Relaxed structures from a DFT study of interstitial C in Ge4Se3S (P-1)

They can include metastable forms and reference structures, such as a clean host or a free molecule. Learned potentials proposed many of the starting structures, and made any amorphous part.

A periodic cell (CGe32S8Se24, charge +2), relaxed in r2SCAN+rVV10:
65
Lattice="-11.7588 0.0165 -0.0215 3.5389 -2.9523 -10.8487 -3.7098 -11.5476 0.0072" pbc="T T T"
Ge -11.896 -13.355 -9.647
Ge -5.776 -13.492 -9.502
Ge -1.166 -7.647 -9.489
Ge -4.577 -4.891 -9.498
Ge -9.328 -10.588 -9.384
Ge -3.448 -10.507 -9.414
Ge -7 -7.685 -9.443
Ge 1.222 -4.762 -9.416
Se -8.377 -13.892 -9.328
Se -2.614 -13.73 -9.256
Se -1.318 -5.116 -9.271
Se -5.942 -10.965 -9.228
Se -0.104 -10.87 -9.203
Se -9.483 -8.057 -9.109
Se -3.659 -7.974 -9.145
Se -7.057 -5.142 -9.098
S -10.378 -4.992 -7.055
Se -7.771 -2.159 -7.068
Ge -5.374 -2.027 -7.061
S -8.812 -11.198 -6.973
S -3.033 -10.838 -7.029
Se -6.6 -8.126 -6.959
Se -0.753 -7.977 -6.992
S -4.087 -4.975 -7.019
Se -1.717 -2.269 -7.002
Ge -2.953 -13.257 -6.728
Ge -6.416 -10.696 -6.724
Ge -0.641 -10.497 -6.688
Ge -1.22 -4.783 -6.711
Ge -4.156 -7.624 -6.588
Ge -10.06 -7.355 -6.633
Ge -7.315 -4.616 -6.611
C -5.296 -3.915 -6.22
Ge -10.229 -9.715 -4.189
Ge -4.307 -9.745 -4.162
Ge -7.98 -6.91 -4.176
Ge -5.026 -4.156 -4.184
Ge -6.792 -12.65 -4.105
Ge -2.015 -6.93 -4.112
Ge 0.425 -3.959 -4.122
Ge -9.024 -1.114 -4.131
Se -10.189 -12.256 -3.915
Se -5.347 -6.528 -3.903
S -8.96 -3.548 -3.862
Se -4.295 -12.267 -3.816
S -1.945 -9.365 -3.805
S -7.853 -9.325 -3.814
Se -11.262 -6.479 -3.839
S -2.872 -3.585 -3.764
Se -5.975 -3.54 -1.993
Se -10.759 -9.361 -1.69
Se -4.884 -9.328 -1.671
Se -8.328 -6.421 -1.657
Se -2.416 -6.484 -1.587
Se -11.803 -3.573 -1.625
Se -9.425 -0.667 -1.631
Se -3.555 -0.639 -1.647
Ge -13.282 -9.664 -1.46
Ge -8.493 -3.9 -1.537
Ge -6.054 -1.037 -1.463
Ge -7.418 -9.641 -1.443
Ge -10.82 -6.84 -1.318
Ge -4.911 -6.825 -1.286
Ge -2.536 -3.966 -1.295
Ge -0.162 -1.057 -1.304

A periodic cell (CGe32S8Se24, charge +4), relaxed in r2SCAN+rVV10:
65
Lattice="-11.7588 0.0165 -0.0215 3.5389 -2.9523 -10.8487 -3.7098 -11.5476 0.0072" pbc="T T T"
Ge -11.815 -13.419 -9.887
Ge -3.738 -10.315 -9.867
Ge -5.935 -13.323 -9.495
Ge -1.103 -7.769 -9.47
Ge -6.95 -7.543 -9.529
Ge -9.218 -10.6 -9.396
Ge 1.427 -5.003 -9.362
Se -2.481 -13.909 -9.265
Se -0.1 -10.973 -9.28
Ge -4.466 -4.702 -9.311
Se -6.143 -10.809 -9.173
Se -9.447 -8.051 -9.239
Se -3.633 -7.892 -9.22
Se -1.078 -5.263 -9.119
Se -7.003 -5.006 -9.145
Se -8.362 -13.732 -8.965
S -3.227 -10.789 -7.28
Ge -2.899 -13.033 -7.065
Ge -0.967 -10.719 -7.067
Se -7.714 -2.171 -7.123
S -8.97 -10.776 -6.983
Se -6.579 -7.846 -6.994
S -9.944 -5.269 -7.022
S -3.993 -5.08 -6.959
Se -0.619 -8.319 -6.874
Se -1.518 -2.224 -6.932
Ge -9.791 -7.734 -6.729
Ge -4.037 -7.488 -6.651
Ge -6.571 -10.38 -6.617
Ge -7.616 -4.882 -6.634
Ge -1.588 -4.825 -6.626
Ge -8.871 -13.133 -6.435
C -12.772 -12.618 -6.188
Ge -8.723 -1.371 -4.174
Ge -3.041 -1.241 -4.197
Ge -4.375 -9.724 -4.082
Ge -10.268 -9.592 -4.068
Ge -7.873 -6.936 -4.138
Ge -2.035 -6.937 -4.111
Ge -5.378 -3.984 -4.141
Ge 0.385 -3.995 -4.114
Se -4.267 -12.295 -3.896
Se -10.146 -12.242 -3.889
S -8.886 -3.617 -3.872
S -1.983 -9.359 -3.805
S -7.866 -9.333 -3.794
Se -11.277 -6.497 -3.815
Se -5.37 -6.531 -3.841
S -2.987 -3.621 -3.787
Se -9.449 -0.657 -1.943
Se -3.541 -0.699 -1.689
Se -4.908 -9.387 -1.582
Se -10.783 -9.343 -1.578
Se -2.48 -6.493 -1.607
Se -8.371 -6.406 -1.614
Se -11.81 -3.593 -1.649
Se -5.899 -3.61 -1.633
Ge -13.292 -9.677 -1.502
Ge -7.445 -9.727 -1.43
Ge -2.583 -3.95 -1.394
Ge -8.42 -3.873 -1.375
Ge -0.167 -1.099 -1.436
Ge -10.891 -6.788 -1.303
Ge -4.982 -6.826 -1.342
Ge -5.999 -1.115 -1.291

A periodic cell (CGe32S8Se24), relaxed in r2SCAN+rVV10:
65
Lattice="-11.7588 0.0165 -0.0215 3.5389 -2.9523 -10.8487 -3.7098 -11.5476 0.0072" pbc="T T T"
Ge -11.739 -13.392 -9.504
Ge -5.861 -13.441 -9.457
Ge -1.125 -7.685 -9.478
Ge -7.009 -7.542 -9.51
Ge -4.577 -4.76 -9.55
Ge 1.233 -4.742 -9.441
Se -2.512 -13.724 -9.272
Ge -3.494 -10.588 -9.349
Ge -9.328 -10.39 -9.335
Se -9.526 -7.812 -9.281
Se -1.315 -5.148 -9.317
Se -0.107 -10.855 -9.241
Se -3.616 -8.041 -9.176
Se -8.36 -13.837 -9.14
Se -6.005 -10.933 -9.113
Se -7.055 -5.029 -9.133
S -4.1 -5.121 -7.072
S -10.432 -4.95 -7.079
S -2.978 -10.911 -7.006
S -9.057 -10.537 -7.015
Se -0.677 -7.999 -6.993
Se -6.572 -7.932 -7.007
Se -1.626 -2.297 -6.989
Se -7.653 -2.106 -6.998
Ge -2.846 -13.34 -6.763
Ge -12.325 -10.532 -6.759
Ge -9.979 -7.323 -6.762
Ge -1.216 -4.815 -6.757
Ge -4.096 -7.597 -6.67
Ge -6.746 -10.467 -6.635
Ge -7.327 -4.647 -6.613
Ge -5.093 -2.072 -6.633
C -5.328 -4.141 -6.224
Ge -3.072 -1.202 -4.254
Ge -4.328 -9.798 -4.184
Ge -10.297 -9.682 -4.191
Ge -7.962 -6.916 -4.191
Ge -5.028 -4.334 -4.222
Ge -9.053 -1.115 -4.173
Ge -2.01 -6.98 -4.137
Ge 0.391 -3.987 -4.128
Se -10.233 -12.219 -3.922
S -8.996 -3.552 -3.881
Se -4.28 -12.331 -3.825
S -1.963 -9.391 -3.782
S -7.895 -9.32 -3.834
Se -5.328 -6.672 -3.811
Se -11.262 -6.502 -3.812
S -2.895 -3.673 -3.787
Se -5.985 -3.582 -2.059
Se -4.893 -9.416 -1.669
Se -8.333 -6.428 -1.656
Se -3.588 -0.673 -1.729
Se -10.768 -9.372 -1.641
Se -2.418 -6.539 -1.591
Ge -8.491 -3.906 -1.566
Se -11.811 -3.596 -1.636
Se -9.452 -0.679 -1.629
Ge -7.434 -9.697 -1.456
Ge -6.064 -1.062 -1.495
Ge -13.292 -9.685 -1.413
Ge -10.82 -6.846 -1.282
Ge -2.542 -4.026 -1.281
Ge -0.197 -1.072 -1.312
Ge -4.9 -6.93 -1.205

A periodic cell (CGe32S8Se24, charge -2), relaxed in r2SCAN+rVV10:
65
Lattice="-11.7588 0.0165 -0.0215 3.5389 -2.9523 -10.8487 -3.7098 -11.5476 0.0072" pbc="T T T"
Ge -5.777 -13.54 -9.59
Ge -11.748 -13.373 -9.58
Ge -6.937 -7.654 -9.552
Ge -9.104 -10.736 -9.502
Ge -1.024 -7.696 -9.498
Se -5.855 -10.997 -9.382
Ge -3.323 -10.646 -9.382
Ge -4.496 -4.928 -9.415
Ge 1.4 -4.733 -9.373
Se -8.28 -13.951 -9.319
Se -2.502 -13.728 -9.269
Se -9.389 -8.152 -9.286
Se 0.05 -10.898 -9.231
Se -3.53 -8.08 -9.25
Se -1.133 -5.156 -9.222
Se -7.039 -5.137 -9.22
C -8.593 -11.115 -7.584
S -3.129 -10.899 -7.053
Se -6.526 -8.107 -7.087
S -4.059 -5.223 -7.055
S -9.98 -4.912 -7.074
Se -7.533 -2.125 -7.108
Ge -8.687 -13.12 -6.951
Ge -6.612 -10.712 -6.984
Se -0.596 -8.017 -7.013
Se -1.721 -2.272 -7.047
Ge -2.928 -13.27 -6.751
Ge -12.181 -10.574 -6.762
Ge -9.757 -7.747 -6.81
Ge -4.006 -7.67 -6.764
Ge -1.667 -4.809 -6.74
Ge -7.631 -4.662 -6.738
S -9.632 -10.248 -6.48
Ge -6.853 -12.687 -4.235
Ge -4.329 -9.762 -4.196
Ge -1.985 -6.993 -4.208
Ge -11.299 -4.01 -4.218
Ge -5.465 -3.952 -4.195
Ge -8.989 -1.154 -4.182
Ge -7.935 -6.929 -4.136
Ge -10.256 -9.716 -3.97
Se -4.313 -12.297 -3.869
Se -5.405 -6.502 -3.879
S -3.077 -3.566 -3.868
Se -10.183 -12.276 -3.783
S -1.947 -9.385 -3.802
Se -11.242 -6.541 -3.846
S -8.923 -3.586 -3.844
S -7.861 -9.33 -3.722
Se -4.859 -9.37 -1.677
Se -2.465 -6.453 -1.718
Se -11.855 -3.589 -1.712
Se -5.965 -3.606 -1.676
Se -9.446 -0.698 -1.676
Se -3.553 -0.681 -1.686
Se -8.333 -6.439 -1.645
Se -10.762 -9.378 -1.473
Ge -8.49 -3.915 -1.453
Ge -2.619 -3.924 -1.492
Ge -13.287 -9.698 -1.396
Ge -7.368 -9.707 -1.374
Ge -4.956 -6.846 -1.378
Ge -0.183 -1.08 -1.364
Ge -10.845 -6.839 -1.28
Ge -6.037 -1.089 -1.315

A periodic cell (CGe32S8Se24, charge -1, atomic moments summing to 0.6 μB), relaxed in r2SCAN+rVV10:
65
Lattice="-11.7588 0.0165 -0.0215 3.5389 -2.9523 -10.8487 -3.7098 -11.5476 0.0072" pbc="T T T"
Ge -5.809 -13.508 -9.628
Ge -11.755 -13.405 -9.581
Ge -6.908 -7.673 -9.553
Ge -1.025 -7.678 -9.504
Se -5.884 -10.978 -9.36
Ge -9.133 -10.708 -9.389
Ge -3.352 -10.619 -9.411
Ge -4.501 -4.913 -9.434
Ge 1.384 -4.728 -9.4
Se -8.312 -13.911 -9.326
Se -2.508 -13.731 -9.258
Se -9.372 -8.135 -9.284
Se -3.532 -8.057 -9.251
Se 0.041 -10.924 -9.226
Se -7.027 -5.158 -9.22
Se -1.136 -5.149 -9.211
C -8.567 -11.137 -7.447
S -3.133 -10.881 -7.072
Se -6.514 -8.111 -7.078
S -4.078 -5.201 -7.066
S -9.969 -4.945 -7.093
Se -1.75 -2.255 -7.08
Se -7.535 -2.148 -7.099
Se -0.585 -8.022 -7.018
Ge -8.707 -13.175 -6.944
Ge -6.565 -10.701 -6.938
Ge -12.255 -10.583 -6.758
Ge -9.767 -7.623 -6.82
Ge -3.997 -7.649 -6.761
Ge -2.963 -13.262 -6.745
Ge -1.695 -4.793 -6.728
Ge -7.608 -4.684 -6.737
S -9.653 -10.202 -6.496
Ge -4.332 -9.76 -4.19
Ge -1.994 -6.984 -4.172
Ge -11.311 -3.996 -4.204
Ge -5.45 -3.972 -4.203
Ge -8.99 -1.157 -4.185
Ge -3.111 -1.166 -4.239
Ge -7.922 -6.944 -4.141
Ge -10.214 -9.742 -3.991
Se -4.296 -12.302 -3.879
Se -5.397 -6.515 -3.878
S -8.926 -3.589 -3.854
S -3.059 -3.589 -3.866
Se -10.171 -12.284 -3.823
S -1.945 -9.39 -3.798
Se -11.248 -6.53 -3.829
S -7.838 -9.354 -3.744
Se -4.855 -9.378 -1.673
Se -2.463 -6.47 -1.687
Se -11.845 -3.591 -1.703
Se -5.951 -3.614 -1.687
Se -9.443 -0.694 -1.681
Se -3.534 -0.704 -1.695
Se -8.336 -6.444 -1.645
Se -10.761 -9.378 -1.507
Ge -8.478 -3.912 -1.467
Ge -2.61 -3.934 -1.488
Ge -13.293 -9.707 -1.423
Ge -7.359 -9.725 -1.393
Ge -4.958 -6.853 -1.374
Ge -0.184 -1.084 -1.37
Ge -10.837 -6.833 -1.295
Ge -6.022 -1.098 -1.349

A periodic cell (CGe32S8Se24, charge +1, atomic moments summing to 0.6 μB), relaxed in r2SCAN+rVV10:
65
Lattice="-11.7588 0.0165 -0.0215 3.5389 -2.9523 -10.8487 -3.7098 -11.5476 0.0072" pbc="T T T"
Ge -11.778 -13.376 -9.557
Ge -5.836 -13.456 -9.477
Ge -1.144 -7.666 -9.489
Ge -7.013 -7.581 -9.494
Ge -4.58 -4.773 -9.509
Ge -3.47 -10.555 -9.379
Ge -9.313 -10.462 -9.375
Ge 1.233 -4.753 -9.438
Se -2.533 -13.733 -9.267
Se -1.311 -5.134 -9.295
Se -8.365 -13.826 -9.173
Se -5.971 -10.937 -9.165
Se -0.096 -10.86 -9.235
Se -3.637 -8.007 -9.172
Se -9.514 -7.897 -9.216
Se -7.068 -5.051 -9.132
S -10.385 -4.976 -7.069
S -2.995 -10.881 -7.02
S -8.939 -10.779 -7.042
Se -6.589 -7.983 -6.996
Se -0.709 -7.986 -6.999
S -4.114 -5.084 -7.033
Se -1.646 -2.286 -6.999
Se -7.685 -2.113 -7.012
Ge -2.876 -13.304 -6.754
Ge -6.617 -10.525 -6.682
Ge -0.598 -10.519 -6.728
Ge -4.118 -7.629 -6.652
Ge -10.01 -7.349 -6.713
Ge -1.185 -4.793 -6.735
Ge -5.194 -2.012 -6.734
Ge -7.333 -4.593 -6.643
C -5.334 -4.107 -6.192
Ge -4.329 -9.784 -4.183
Ge -10.271 -9.691 -4.194
Ge -7.957 -6.911 -4.169
Ge -5.039 -4.3 -4.176
Ge -3.097 -1.183 -4.205
Ge -9.047 -1.112 -4.152
Ge -2.012 -6.968 -4.129
Ge 0.405 -3.986 -4.124
Se -10.221 -12.23 -3.917
S -8.985 -3.55 -3.872
Se -4.309 -12.32 -3.841
S -1.962 -9.387 -3.794
S -7.879 -9.315 -3.828
Se -5.33 -6.644 -3.817
Se -11.26 -6.502 -3.828
S -2.897 -3.652 -3.781
Se -5.983 -3.573 -2.015
Se -10.766 -9.367 -1.663
Se -4.881 -9.404 -1.67
Se -8.336 -6.43 -1.653
Se -3.585 -0.664 -1.711
Se -2.413 -6.525 -1.593
Ge -8.497 -3.907 -1.552
Se -11.812 -3.592 -1.635
Se -9.457 -0.675 -1.635
Ge -7.421 -9.677 -1.454
Ge -6.066 -1.053 -1.48
Ge -13.291 -9.677 -1.435
Ge -10.829 -6.846 -1.299
Ge -2.541 -4.013 -1.284
Ge -0.202 -1.068 -1.328
Ge -4.895 -6.914 -1.209

A periodic cell (CGe32S8Se24, charge +3, atomic moments summing to 0.7 μB), relaxed in r2SCAN+rVV10:
65
Lattice="-11.7588 0.0165 -0.0215 3.5389 -2.9523 -10.8487 -3.7098 -11.5476 0.0072" pbc="T T T"
Ge -0.266 -13.301 -10.202
Ge -6.023 -13.417 -9.519
Ge -1.056 -7.729 -9.456
Ge -6.95 -7.629 -9.538
Ge -9.29 -10.633 -9.439
Ge -3.477 -10.598 -9.406
Ge 1.366 -4.877 -9.414
Ge -4.536 -4.771 -9.383
Se -2.543 -13.886 -9.193
Se -6.004 -10.899 -9.187
Se -0.081 -10.942 -9.239
Se -9.429 -8.094 -9.241
Se -3.566 -8.057 -9.203
Se -7.055 -5.08 -9.206
Se -8.537 -13.813 -9.104
Se -1.141 -5.207 -9.14
S -9.936 -5.282 -7.064
S -3.022 -10.96 -7.027
S -8.908 -10.91 -7.026
Se -6.532 -7.986 -7.032
S -4.085 -5.158 -7.024
Se -1.837 -2.219 -7.019
Se -0.637 -8.145 -6.944
Ge -0.656 -10.667 -6.781
Ge -6.514 -10.529 -6.701
Ge -9.874 -7.681 -6.74
Ge -4.007 -7.581 -6.716
Ge -7.567 -5.048 -6.722
Ge -1.717 -4.756 -6.683
Se -7.737 -2.446 -6.679
Ge 0.675 -1.829 -6.721
Ge -8.809 -13.278 -6.561
C -8.472 -2.41 -4.909
Ge -12.423 -12.074 -4.244
Ge -7.82 -6.914 -4.178
Ge -5.31 -3.994 -4.183
Ge 0.226 -4.019 -4.178
Ge -4.355 -9.715 -4.11
Ge -10.098 -9.542 -4.107
Ge -2.127 -6.888 -4.062
S -8.951 -3.805 -4.104
Ge -3.052 -1.184 -4.135
Se -4.252 -12.256 -3.865
Se -10.008 -12.05 -3.83
Se -11.365 -6.457 -3.835
Se -5.332 -6.51 -3.783
S -7.753 -9.284 -3.725
S -2.022 -9.283 -3.726
S -2.944 -3.596 -3.742
Se -9.347 -0.699 -1.815
Se -8.363 -6.376 -1.688
Se -11.774 -3.57 -1.688
Se -5.923 -3.55 -1.701
Se -10.756 -9.273 -1.618
Se -4.926 -9.308 -1.56
Se -2.462 -6.447 -1.554
Se -3.504 -0.666 -1.63
Ge -13.245 -9.698 -1.407
Ge -8.389 -3.896 -1.372
Ge -0.092 -1.082 -1.412
Ge -7.448 -9.701 -1.337
Ge -10.865 -6.735 -1.318
Ge -2.54 -3.917 -1.32
Ge -5.993 -1.038 -1.304
Ge -4.969 -6.729 -1.242

A periodic cell (CGe32S8Se24, charge +2), relaxed in r2SCAN+rVV10:
65
Lattice="-11.7588 0.0165 -0.0215 3.5389 -2.9523 -10.8487 -3.7098 -11.5476 0.0072" pbc="T T T"
Ge -7.012 -7.766 -9.614
Ge -1.161 -7.669 -9.55
Ge -11.747 -13.512 -9.473
Ge -5.874 -13.422 -9.539
Ge 1.251 -4.769 -9.546
Ge -9.322 -10.642 -9.397
Ge -3.467 -10.592 -9.422
Ge -4.428 -4.89 -9.407
Se -3.678 -8.055 -9.299
Se -7.049 -5.242 -9.282
Se -1.243 -5.104 -9.263
Se -8.353 -13.905 -9.24
Se -2.498 -13.805 -9.211
Se -5.99 -10.882 -9.204
Se -0.06 -11.007 -9.103
Se -9.452 -8.093 -9.129
S -10.121 -5.131 -7.123
S -8.876 -11.084 -7.035
S -3.056 -10.93 -7.046
Se -6.45 -7.938 -7.039
Se -0.897 -7.937 -7.031
S -4.005 -5.223 -7.043
Ge -7.849 -4.969 -7.028
Se -1.75 -2.172 -7.027
Se -7.55 -2.495 -6.931
Ge -2.945 -13.321 -6.688
Ge -6.55 -10.669 -6.681
Ge -3.637 -7.628 -6.73
Ge -1.657 -4.721 -6.743
Ge -5.002 -1.967 -6.735
Ge -0.717 -10.426 -6.643
Ge -9.743 -7.507 -6.628
C -7.767 -6.792 -6.149
Ge -12.693 -12.667 -4.183
Ge -10.276 -9.712 -4.211
Ge -7.467 -7.101 -4.173
Ge -1.962 -6.963 -4.169
Ge -3.075 -1.174 -4.158
Ge -4.313 -9.754 -4.143
Ge -5.396 -3.919 -4.13
Ge 0.429 -3.941 -4.134
Se -4.278 -12.306 -3.853
Se -10.169 -12.249 -3.878
S -7.772 -9.346 -3.904
Se -11.224 -6.487 -3.93
S -8.932 -3.535 -3.868
S -1.927 -9.37 -3.807
Se -5.176 -6.513 -3.808
S -3.036 -3.575 -3.789
Se -8.324 -6.418 -1.97
Se -10.707 -9.348 -1.691
Se -11.822 -3.588 -1.659
Se -5.955 -3.549 -1.667
Se -9.417 -0.692 -1.675
Se -3.544 -0.649 -1.675
Se -4.793 -9.409 -1.617
Se -2.385 -6.485 -1.639
Ge -10.819 -6.833 -1.463
Ge -8.466 -3.886 -1.545
Ge -13.234 -9.702 -1.444
Ge -7.316 -9.681 -1.418
Ge -2.573 -3.949 -1.406
Ge -0.163 -1.064 -1.36
Ge -6.055 -1.012 -1.381
Ge -4.852 -6.902 -1.218

A periodic cell (CGe32S8Se24, charge +2), relaxed in r2SCAN+rVV10:
65
Lattice="-11.7588 0.0165 -0.0215 3.5389 -2.9523 -10.8487 -3.7098 -11.5476 0.0072" pbc="T T T"
C -7.208 -9.693 -10.092
Ge -5.96 -13.531 -9.636
Ge -11.866 -13.285 -9.621
Ge -9.174 -10.484 -9.587
Ge -1.117 -7.582 -9.511
Ge 1.326 -4.732 -9.456
Ge -3.093 -10.616 -9.412
Se -6.979 -5.371 -9.362
Ge -4.425 -4.944 -9.449
Se -8.408 -13.948 -9.272
Se -3.583 -8.08 -9.263
Ge -7.258 -7.834 -9.264
Se -2.562 -13.773 -9.198
Se -5.899 -10.85 -9.191
Se -0.342 -10.807 -9.22
Se -9.657 -7.979 -9.243
Se -1.197 -5.043 -9.236
S -8.862 -10.935 -7.196
S -4.063 -5.204 -7.066
S -9.957 -5.121 -7.089
Se -7.629 -2.239 -7.14
Se -1.8 -2.144 -7.095
S -3.075 -10.89 -7
Se -6.564 -8.068 -6.972
Se -0.762 -7.906 -6.964
Ge -8.843 -13.371 -6.799
Ge -3.933 -7.613 -6.771
Ge -7.56 -4.775 -6.832
Ge -2.999 -13.314 -6.686
Ge -0.683 -10.492 -6.717
Ge -10.006 -7.505 -6.714
Ge -1.693 -4.697 -6.724
Ge -6.57 -10.616 -6.633
Ge -7.876 -6.937 -4.157
Ge -5.43 -3.975 -4.196
Ge -12.724 -12.638 -4.141
Ge -10.228 -9.697 -4.134
Ge -4.344 -9.748 -4.127
Ge -11.336 -3.9 -4.071
Ge -3.107 -1.166 -4.149
Ge -2.033 -6.928 -4.046
Se -10.195 -12.218 -3.856
Se -4.3 -12.295 -3.816
S -7.842 -9.351 -3.813
S -1.966 -9.333 -3.768
Se -5.362 -6.515 -3.843
S -3.048 -3.588 -3.832
S -8.949 -3.519 -3.82
Se -11.28 -6.434 -3.539
Se -5.969 -3.571 -1.697
Se -3.538 -0.695 -1.653
Se -10.737 -9.368 -1.55
Se -4.869 -9.377 -1.629
Se -8.181 -6.421 -1.62
Se -2.461 -6.444 -1.592
Se -11.855 -3.561 -1.61
Se -9.442 -0.626 -1.646
Ge -8.48 -3.823 -1.471
Ge -7.385 -9.718 -1.424
Ge -13.364 -9.646 -1.394
Ge -2.631 -3.889 -1.449
Ge -6.029 -1.064 -1.366
Ge -10.461 -7.003 -1.265
Ge -4.942 -6.844 -1.311
Ge -0.18 -1.045 -1.297

A periodic cell (CGe32S8Se24, charge +1, atomic moments summing to 0.6 μB), relaxed in r2SCAN+rVV10:
65
Lattice="-11.7588 0.0165 -0.0215 3.5389 -2.9523 -10.8487 -3.7098 -11.5476 0.0072" pbc="T T T"
Ge -11.772 -13.395 -9.559
Ge -5.895 -13.405 -9.557
Ge -1.041 -7.604 -9.561
Ge -3.436 -10.59 -9.471
Ge -6.951 -7.651 -9.479
Ge 1.296 -4.765 -9.479
Ge -9.304 -10.586 -9.443
Ge -4.531 -4.787 -9.389
Se -8.396 -13.809 -9.266
Se -2.518 -13.784 -9.257
Se -9.429 -8.045 -9.262
Se -7.057 -5.119 -9.291
Se -5.97 -10.871 -9.228
Se -0.073 -10.887 -9.223
Se -3.535 -8.042 -9.201
Se -1.21 -5.087 -9.194
S -8.863 -10.929 -7.064
S -2.996 -10.865 -7.096
Se -0.677 -7.966 -7.053
S -9.987 -5.118 -7.124
Se -7.643 -2.2 -7.064
Se -6.618 -7.95 -6.98
S -4.162 -5.021 -7.001
Se -1.76 -2.17 -7.049
Ge -8.819 -13.347 -6.753
Ge -2.947 -13.277 -6.768
Ge -9.924 -7.529 -6.759
Ge -7.627 -4.729 -6.846
Ge -6.483 -10.527 -6.725
Ge -0.61 -10.504 -6.727
Ge -1.738 -4.692 -6.675
Ge -4.227 -7.344 -6.295
Ge -10.253 -9.851 -4.182
Ge -4.323 -9.714 -4.17
Ge -3.098 -1.175 -4.187
Ge -8.04 -7.043 -4.117
Ge -1.967 -6.9 -4.123
Ge -5.435 -3.844 -4.107
Ge 0.348 -3.839 -4.106
Ge -9.137 -1.117 -4.123
S -8.24 -4.194 -4.042
Se -4.285 -12.257 -3.878
Se -5.464 -6.455 -3.948
Se -11.216 -6.407 -3.872
C -9.455 -3.164 -3.903
Se -10.268 -12.388 -3.824
S -7.869 -9.48 -3.814
S -1.948 -9.322 -3.819
S -2.982 -3.582 -3.839
Se -10.783 -9.374 -1.693
Se -4.875 -9.363 -1.696
Se -2.461 -6.434 -1.659
Se -11.807 -3.514 -1.664
Se -9.478 -0.681 -1.654
Se -3.544 -0.743 -1.673
Se -8.296 -6.645 -1.564
Se -5.813 -3.658 -1.563
Ge -13.295 -9.677 -1.464
Ge -2.593 -3.883 -1.461
Ge -7.403 -9.746 -1.435
Ge -4.949 -6.849 -1.409
Ge -10.831 -6.859 -1.347
Ge -6.033 -1.128 -1.312
Ge -0.217 -1.014 -1.346
Ge -8.138 -4.278 -0.594

A periodic cell (CGe32S8Se24), relaxed in r2SCAN+rVV10:
65
Lattice="-11.7588 0.0165 -0.0215 3.5389 -2.9523 -10.8487 -3.7098 -11.5476 0.0072" pbc="T T T"
Ge -11.723 -13.339 -9.581
Ge -6.986 -7.606 -9.564
Ge -1.1 -7.618 -9.553
Ge -5.873 -13.409 -9.478
Ge -9.395 -10.501 -9.499
Ge -4.516 -4.79 -9.451
Ge 1.358 -4.798 -9.462
Ge -3.454 -10.546 -9.373
Se -8.354 -13.798 -9.253
Se -5.979 -10.878 -9.276
Se -9.484 -7.976 -9.253
Se -3.599 -8.017 -9.26
Se -7.041 -5.083 -9.25
Se -2.458 -13.795 -9.207
Se -0.136 -10.844 -9.178
Se -1.178 -5.082 -9.221
S -8.916 -10.872 -7.12
Se -6.574 -7.957 -7.059
S -9.96 -5.053 -7.105
S -4.076 -5.135 -7.063
Se -7.656 -2.156 -7.082
S -3.086 -10.768 -6.983
Se -0.69 -7.91 -7.037
Se -1.828 -2.162 -6.98
Ge -6.56 -10.486 -6.813
Ge -8.861 -13.278 -6.738
Ge -4.036 -7.554 -6.74
Ge -9.925 -7.462 -6.743
Ge -7.569 -4.701 -6.736
Ge -1.696 -4.732 -6.713
Ge -0.656 -10.429 -6.621
Ge -3.157 -13.082 -6.249
Ge -10.32 -9.515 -4.157
Ge -2.019 -6.975 -4.163
Ge -5.431 -4.085 -4.177
Ge -11.29 -3.896 -4.181
Ge -12.655 -12.615 -4.121
Ge -4.441 -9.573 -4.125
Ge -8.082 -6.884 -4.135
Ge -3.282 -1.246 -4.139
S -7.166 -9.972 -4.043
Se -4.403 -12.202 -3.936
Se -10.159 -12.137 -3.87
C -8.383 -8.903 -3.886
Se -11.258 -6.435 -3.886
S -1.86 -9.358 -3.826
Se -5.496 -6.609 -3.797
S -3.052 -3.738 -3.811
S -8.917 -3.499 -3.84
Se -10.698 -9.259 -1.664
Se -8.413 -6.403 -1.659
Se -5.991 -3.566 -1.7
Se -11.838 -3.55 -1.711
Se -9.427 -0.619 -1.666
Se -4.731 -9.424 -1.568
Se -2.461 -6.528 -1.646
Se -3.506 -0.865 -1.576
Ge -13.244 -9.602 -1.491
Ge -2.612 -3.978 -1.452
Ge -8.506 -3.868 -1.47
Ge -6.04 -1.052 -1.371
Ge -0.156 -1.043 -1.41
Ge -4.95 -6.901 -1.282
Ge -10.895 -6.755 -1.349
Ge -7.053 -10.041 -0.623
